Relaxed surfaces of InMnO3 (P63cm)

Miller indices refer to the conventional cell with roughly a = 5.9 Å, c = 11.5 Å. A slab's termination, or an adsorbate's site, needn't be the most stable one. Unless it was free, the lattice is the bulk crystal's, which may come from another functional.

A (11-23) slab (30 In, 30 Mn and 90 O atoms, net moment 39.8 μB), relaxed in r2SCAN with the first 75 atoms held:
150
Lattice="10.1837 0 0 -5.0881 14.505 0 0 0 28.077" pbc="T T F"
O -0.002 9.531 11.423
O 1.814 4.706 11.501
O 8.368 4.705 11.501
In 3.393 3.172 11.646
In 6.788 3.172 11.646
O 3.501 9.416 11.572
O 6.678 9.415 11.571
O 5.091 4.582 11.662
O 5.091 11.701 11.837
O 1.587 1.943 11.86
O 8.594 1.942 11.859
In -0.001 3.476 11.879
O 5.09 1.829 12.009
O -1.817 11.577 11.999
O 1.813 11.577 11.998
O -0.006 13.498 12.154
O -3.392 13.842 12.415
O 3.394 13.845 12.411
Mn -1.707 6.166 12.701
Mn 1.704 6.166 12.699
Mn 5.088 6.159 12.71
In -1.7 9.531 12.814
In 1.695 9.53 12.815
In 5.089 9.835 13.047
Mn -1.706 13.115 13.096
Mn 1.705 13.117 13.095
Mn 5.093 13.124 13.086
O 0.004 5.356 13.315
O 3.389 5.699 13.579
O 6.787 5.696 13.583
O 3.275 2.919 13.835
O 6.905 2.919 13.835
O 5.088 7.744 13.757
O -1.592 7.63 13.906
O 1.585 7.629 13.905
In 1.695 1.385 13.98
In 8.484 1.386 13.979
O -0.003 2.796 13.996
O 3.501 0.156 14.193
O 6.678 0.157 14.194
In 5.09 1.69 14.213
O -0.002 9.914 14.171
O -0.003 0.042 14.343
O -3.28 9.791 14.332
O 3.274 9.791 14.333
O 5.084 11.711 14.487
O -1.699 12.059 14.745
O 1.699 12.056 14.749
Mn -0.005 4.372 15.044
Mn 3.383 4.379 15.035
Mn 6.794 4.38 15.033
In 3.39 7.744 15.147
In 6.785 7.743 15.148
In -0.004 8.048 15.381
Mn -3.388 11.33 15.429
Mn 0 11.337 15.42
Mn 3.385 11.329 15.43
O 5.094 3.57 15.648
O 1.694 3.909 15.917
O 8.48 3.912 15.913
O -0.005 5.958 16.09
O 1.812 1.133 16.168
O 8.366 1.132 16.169
O 3.498 5.843 16.24
O 6.676 5.842 16.239
O 5.088 1.009 16.33
In -1.697 14.104 16.313
In 1.698 14.104 16.314
O 5.088 8.128 16.505
O -3.503 12.875 16.528
O 3.503 12.874 16.527
In 5.092 14.408 16.546
O -1.819 8.004 16.666
O 1.811 8.004 16.666
O 0 12.761 16.677
O 0.373 0.539 7.412
O 5.084 1.983 7.893
O 8.518 2.231 8.031
O 1.701 2.849 8.033
Mn 3.397 2.212 8.417
Mn 0.071 1.977 8.467
Mn 6.786 2.086 8.465
In 5.138 13.407 8.567
O 0.029 6.273 9.082
O 5.097 11.295 9.11
O 6.888 6.514 9.23
In 1.673 4.874 9.287
O 3.268 6.453 9.255
O 6.725 3.838 9.427
In -1.676 5.048 9.388
O 3.592 3.821 9.512
In 5.114 5.293 9.57
O 0 13.287 9.581
O -0.089 3.597 9.67
O -3.257 13.318 9.731
O 3.312 13.35 9.684
O 0.001 0.844 9.926
O 3.365 1.105 9.999
O 6.774 1.082 10.063
Mn -0.004 7.853 10.232
In -3.472 11.431 10.546
In 3.47 11.457 10.539
Mn 3.348 7.745 10.561
Mn 6.814 7.777 10.559
Mn 5.065 0.275 10.659
Mn 1.779 0.371 10.771
Mn 8.422 0.381 10.762
In 0 11.697 10.83
O 5.094 7.198 10.996
O -1.696 7.46 11.22
O 1.669 7.473 11.254
O -0.036 9.939 16.821
O -3.4 10.223 17.079
O 3.336 10.283 17.076
Mn 1.649 2.639 17.332
Mn 5.091 2.551 17.385
Mn 8.528 2.62 17.358
In -1.79 5.865 17.441
In 1.785 5.92 17.439
Mn 5.039 9.752 17.546
Mn -1.685 9.723 17.597
In 5.088 6.171 17.769
Mn 1.63 9.63 17.885
O 0.02 1.717 18.018
O 6.82 2.199 18.138
O 3.343 2.067 18.188
O 5.047 4.109 18.429
O 1.499 4.102 18.487
O 8.728 4.085 18.512
O 1.886 13.9 18.535
In -3.379 12.285 18.605
In 3.322 12.291 18.628
O -1.898 13.843 18.557
O 5.065 13.662 18.709
O -1.592 11.119 18.809
O 5.075 11.035 18.899
In 0.01 12.741 18.9
O 6.872 6.099 18.979
O 3.298 6.154 19.001
O 1.553 11.206 19.046
Mn -0.011 0.761 19.584
In 6.906 4.033 19.601
In 3.26 4.102 19.626
Mn 3.418 1.008 19.731
Mn 6.808 0.95 19.834
O 5.043 0.155 20.099
O 1.626 0.915 20.151
O 8.646 0.735 20.342
O 3.648 2.475 20.746
O 6.65 2.469 20.825

A (11-24) slab (30 In, 30 Mn and 90 O atoms, net moment 38 μB), relaxed in r2SCAN with the first 63 atoms held:
150
Lattice="10.1837 0 0 0.005 16.4579 0 0 0 26.0943" pbc="T T F"
O 1.587 10.036 10.696
O 8.594 10.037 10.697
O 10.184 12.261 11.284
Mn 3.386 6.659 11.354
Mn 6.797 6.66 11.352
Mn 10.182 6.651 11.362
O 3.276 12.116 11.426
O 6.906 12.116 11.426
O 5.097 5.771 11.846
In 3.393 1.746 11.941
In 6.788 1.746 11.942
In 3.393 9.974 11.942
In 6.788 9.973 11.943
O 5.087 13.995 11.851
O 1.587 0.499 11.979
O 8.594 0.499 11.978
O 1.814 3.285 12.015
O 8.368 3.285 12.016
O 5.09 0.365 12.111
In 10.183 2.014 12.215
O 5.091 3.14 12.158
O 1.696 6.069 12.16
O 8.482 6.073 12.156
In 10.182 10.242 12.217
O 1.701 14.299 12.159
O 8.487 14.303 12.155
O 10.181 8.072 12.622
Mn 3.387 13.483 12.73
Mn 6.798 13.484 12.729
Mn 10.186 13.492 12.721
O 3.501 7.938 12.754
O 6.678 7.937 12.753
O 5.091 10.161 13.34
Mn 1.704 4.561 13.409
Mn 5.088 4.552 13.418
Mn 8.476 4.56 13.411
O 1.813 10.017 13.482
O 8.367 10.016 13.483
O 0.004 3.672 13.903
O 10.177 11.896 13.908
In 1.695 7.874 14
In 8.483 7.875 13.999
O 3.506 14.857 14.035
O 6.683 14.858 14.036
In 1.7 16.104 13.999
In 8.489 16.105 13.998
O 3.275 1.185 14.073
O 6.905 1.186 14.072
O 10.181 1.04 14.215
O 3.389 3.973 14.213
O 6.787 3.969 14.217
O 3.394 12.203 14.212
O 6.792 12.199 14.216
O 10.186 14.724 14.168
In 5.089 8.143 14.273
In 5.095 16.373 14.272
O 5.088 5.973 14.679
O 1.585 5.837 14.81
O 8.591 5.838 14.811
Mn 1.705 11.385 14.786
Mn 5.093 11.393 14.778
Mn 8.478 11.383 14.787
O 10.181 8.062 15.397
O 0.385 16.19 7.384
O 5.093 1.125 8.063
O 8.519 1.319 8.218
O 1.703 1.94 8.319
In 0.054 14.414 8.315
O 0.011 12.233 8.529
Mn 0.076 1.022 8.627
Mn 3.403 1.291 8.62
Mn 6.789 1.16 8.652
O 5.099 14.216 9.25
Mn 5.062 8.715 9.336
O 1.846 14.138 9.44
O 8.403 14.177 9.395
Mn 1.657 8.411 9.522
Mn 8.47 8.446 9.493
O 10.152 7.727 9.666
O 3.6 2.702 9.929
O 6.72 2.722 9.854
In 1.697 3.81 9.917
O 0.006 16.147 9.91
O 10.093 2.479 10.015
In 8.491 3.957 10.024
O 3.27 5.353 9.997
O 6.903 5.402 9.972
O 3.435 8.106 10.008
O 6.697 8.129 10.04
In 1.616 12.155 9.994
In 8.573 12.187 9.988
O 3.365 16.396 10.029
O 6.787 16.362 10.085
In 5.111 4.187 10.224
O 0.034 5.16 10.19
In 5.088 12.496 10.283
O 5.084 10.37 10.446
Mn 5.076 15.525 10.553
Mn 1.797 15.548 10.691
Mn 8.426 15.562 10.679
Mn 6.748 2.504 15.44
Mn 0.012 2.419 15.484
Mn 3.425 2.49 15.46
O 3.334 7.88 15.62
O 6.841 7.895 15.613
O 5.112 1.534 15.975
In 3.304 5.686 16.008
In 6.867 5.712 16.002
O 5.073 9.815 16.045
O 8.605 12.739 16.048
O 1.572 12.735 16.051
O 5.09 12.663 16.111
O 8.441 1.864 16.215
O 1.732 1.99 16.178
O 1.721 10.006 16.217
O 8.461 10.001 16.244
In 6.832 14.05 16.162
In 3.336 14.051 16.175
O 1.841 15.578 16.221
O 8.325 15.587 16.191
O 5.07 15.395 16.287
In 10.184 5.962 16.371
In 10.174 14.463 16.528
O 10.139 3.831 16.731
Mn 10.183 9.515 16.678
O 3.636 3.785 16.809
O 6.59 3.795 16.797
Mn 3.378 9.43 16.772
Mn 6.787 9.446 16.765
Mn 5.091 0.385 17.379
Mn 8.495 0.658 17.602
O 1.779 5.733 17.562
O 8.382 5.795 17.576
Mn 1.726 0.541 17.744
O 10.133 16.377 17.804
In 1.817 3.608 17.894
In 8.353 3.7 17.934
O 6.709 0.507 17.978
O 3.558 0.333 18.118
In 1.671 12.009 18.099
In 8.502 12.014 18.097
O 3.441 10.582 18.163
O 6.73 10.599 18.163
O 10.182 10.582 18.165
In 5.088 12.067 18.176
O 3.358 13.284 18.215
O 6.817 13.301 18.204
O 10.178 13.298 18.331
O 8.689 1.95 18.833
O 1.576 1.925 18.927

A (0001) slab (6 In, 6 Mn and 18 O atoms, net moment 6.1 μB), relaxed in r2SCAN with the first 12 atoms held:
30
Lattice="5.8781 0 0 2.9369 5.0919 0 0 0 24.1266" pbc="T T F"
O 5.874 0.006 10.765
Mn 4.893 1.706 11.034
Mn 1.955 3.387 11.035
Mn 4.905 5.091 11.035
O 2.942 1.697 11.198
O 5.875 3.392 11.198
O 4.961 1.587 12.929
O 2.021 3.502 12.93
O 4.772 5.09 12.93
In 2.94 1.696 13.775
In 5.877 3.393 13.775
In 2.938 5.09 14.159
O 0.969 1.667 7.229
O 3.884 3.452 7.237
O 6.887 5.085 7.229
In 2.948 1.704 7.944
In 5.866 3.389 7.944
In 5.867 0.019 8.117
O 4.84 1.797 9.221
O 2.086 0.01 9.257
O 7.764 3.29 9.257
O 3.965 3.312 14.917
O 3.847 0.027 14.976
O 6.869 1.773 14.976
Mn 3.939 0.038 16.909
Mn 6.814 1.699 16.909
Mn 3.993 3.263 16.945
O 2.947 5.075 17.062
O 2.861 1.542 17.311
O 6.049 3.384 17.311

A (10-12) slab (18 In, 18 Mn and 54 O atoms, net moment 24 μB), relaxed in r2SCAN with the first 38 atoms held:
90
Lattice="5.8803 0 0 0 15.3716 0 0 0 25.8315" pbc="T T F"
O 1.107 2.359 11.034
O 1.893 5.041 10.984
O 1.833 10.045 11.034
O 1.047 12.727 10.984
Mn 4.895 7.498 11.056
Mn 3.926 15.184 11.056
O 2.939 7.626 11.157
O 0.001 15.312 11.157
In 2.942 3.281 11.848
In 5.878 10.967 11.848
O 3.859 1.308 12.225
O 4.961 8.994 12.225
O 5.038 3.84 12.343
Mn 1.955 6.383 12.317
O 3.783 11.526 12.343
Mn 0.985 14.069 12.317
O 5.879 6.499 12.432
O 2.942 14.185 12.432
In 0.002 1.87 12.865
In 2.938 9.556 12.865
O 2.948 5.053 13.415
O 5.873 12.739 13.415
Mn 4.91 5.255 13.593
Mn 3.911 12.941 13.593
O 0.919 0.041 13.659
O 1.893 2.639 13.702
O 2.021 7.727 13.659
O 1.047 10.325 13.702
In 2.942 0.746 14.138
In 5.879 8.432 14.138
O 4.834 1.67 14.798
O 4.773 6.674 14.848
O 3.987 9.356 14.798
O 4.047 14.36 14.848
Mn 1.955 4.127 14.87
Mn 0.985 11.813 14.87
O 5.879 4.256 14.97
O 2.942 11.941 14.97
O 3.461 0.819 7.163
O 5.359 8.505 7.163
O 2.979 3.6 7.517
O 5.842 11.286 7.517
Mn 1.195 3.066 7.579
Mn 1.745 10.751 7.579
In 0.13 6.847 8.155
In 2.811 14.533 8.155
O 0.696 4.75 8.319
O 2.244 12.436 8.319
O 5.804 2.049 8.485
Mn 3.8 2.06 8.471
O 3.017 9.735 8.485
Mn 5.02 9.745 8.471
O 2.169 7.112 8.59
O 0.771 14.798 8.59
In 2.908 5.201 9.059
In 0.032 12.887 9.059
O 2.889 0.782 9.702
O 0.051 8.468 9.702
Mn 0.882 0.908 9.768
O 4.789 6.048 9.796
Mn 2.058 8.594 9.768
O 4.031 13.734 9.796
O 3.904 3.395 9.891
O 4.916 11.081 9.891
In 5.851 4.169 10.369
In 2.969 11.855 10.369
In 2.94 7.622 15.819
In 0.001 15.308 15.819
O 3.141 3.225 16.104
O 1.943 5.624 16.091
O 5.68 10.911 16.104
O 0.997 13.31 16.091
O 2.176 0.492 16.218
Mn 5.064 2.98 16.185
O 0.764 8.178 16.218
Mn 3.757 10.666 16.185
In 5.812 6.152 16.628
In 3.008 13.838 16.628
O 0.128 1.736 17.147
O 2.813 9.421 17.147
Mn 1.934 2.168 17.195
Mn 1.006 9.853 17.195
O 5.184 4.304 17.478
O 3.988 6.786 17.538
O 3.637 11.99 17.478
O 4.832 14.472 17.538
In 3.186 4.897 17.807
In 5.635 12.582 17.807
O 2.056 3.385 18.507
O 0.884 11.071 18.507

A (10-13) slab (24 In, 24 Mn and 72 O atoms, net moment 30 μB), relaxed in r2SCAN with the first 46 atoms held:
120
Lattice="5.8803 0 0 2.9401 19.1265 0 0 0 27.6673" pbc="T T F"
In 5.879 11.292 11.447
O 1.893 3.18 11.768
Mn 3.926 15.824 11.81
O 4.961 9.342 11.859
O 5.882 15.914 11.945
O 6.799 18.401 12.239
In 2.942 1.282 12.264
Mn 4.895 5.573 12.328
O 3.987 11.879 12.419
O 2.939 5.678 12.453
In 2.938 9.937 12.469
O 2.933 14.302 12.62
O 1.833 8.073 12.814
Mn 6.851 14.464 12.835
O 5.038 1.732 12.86
In 2.942 18.824 12.979
Mn 1.955 4.229 13.342
O 6.927 10.711 13.3
O 3.859 16.873 13.392
O 5.879 4.319 13.478
O 4.961 6.806 13.772
In 5.878 8.814 13.796
Mn 3.926 13.104 13.861
O 1.893 0.284 13.952
O 5.882 13.21 13.985
In 5.882 17.468 14.002
O 2.948 2.707 14.152
O 6.988 15.604 14.347
Mn 4.91 2.869 14.367
O 3.783 9.263 14.392
In 2.938 7.229 14.512
O 7.774 18.243 14.833
O 2.021 5.278 14.924
Mn 6.866 11.76 14.875
O 2.942 11.851 15.01
O 3.859 14.337 15.304
In 2.942 16.345 15.329
Mn 1.955 1.509 15.393
O 5.879 1.615 15.518
In 5.879 5.873 15.534
O 6.927 7.815 15.484
O 5.873 10.238 15.685
O 4.773 4.009 15.88
Mn 3.911 10.4 15.9
O 5.038 16.795 15.925
In 5.882 14.76 16.044
O 6.247 18.872 7.228
O 4.99 15.014 7.653
In 5.672 16.988 7.843
Mn 1.157 1.867 8.093
O 2.897 2.426 8.091
O 3.629 17.34 8.313
In 3.042 15.319 8.531
O 5.716 0.73 8.639
Mn 3.7 0.68 8.728
O 5.025 7.065 8.724
O 7.936 13.494 8.756
O 0.648 3.337 9.082
In 5.978 5.424 9.344
O 6.003 9.499 9.317
In 5.945 13.936 9.326
O 6.982 16.031 9.304
Mn 1.849 9.367 9.532
O 5.761 18.363 9.708
Mn 3.766 18.526 9.714
O 2.112 5.63 9.843
O 4.856 12.171 9.789
In 2.904 3.689 9.917
Mn 4.99 8.19 10.176
O 3.061 8.204 10.301
O 4.087 14.796 10.299
O 3.88 1.766 10.367
In 3.014 12.861 10.61
O 2.038 10.772 10.673
O 4.775 4.371 10.824
Mn 6.884 17.165 10.806
In 5.822 2.453 11.015
O 2.934 17.297 10.961
O 1.026 0.613 11.209
O 5.948 6.746 11.199
Mn 2.014 6.863 11.302
O 6.821 13.296 11.358
Mn 5.012 0.151 16.434
O 3.942 6.611 16.375
O 3.043 0.306 16.467
O 6.75 12.786 16.489
O 1.929 2.737 16.891
Mn 6.915 9.029 16.923
In 2.923 4.749 17.029
O 2.931 9.177 16.979
In 2.902 13.378 17.009
O 7.767 15.297 17.015
O 3.037 17.806 17.249
O 4.062 11.595 17.369
In 5.795 3.146 17.518
O 6.634 5.212 17.529
Mn 5.017 18.078 17.471
O 5.692 7.918 17.941
O 5.135 1.161 17.976
Mn 3.761 7.643 17.978
O 4.82 14.157 18.046
In 3.14 1.695 18.417
O 6.905 10.23 18.425
In 5.897 12.173 18.415
Mn 7.798 16.745 18.406
O 3.975 3.584 18.542
O 2.798 6.247 18.707
O 5.872 16.675 18.704
Mn 6.882 6.664 18.814
O 2.063 0.069 18.893
In 3.026 10.691 19.022
O 2.054 12.695 19.056
Mn 4.903 15.368 19.382
O 3.651 8.749 19.504
O 3.143 15.773 19.701
In 5.645 9.217 19.931
O 4.877 11.196 20.026
Mn 7.865 14.309 20.171
O 6.763 7.601 20.354
O 6.018 14.658 20.47
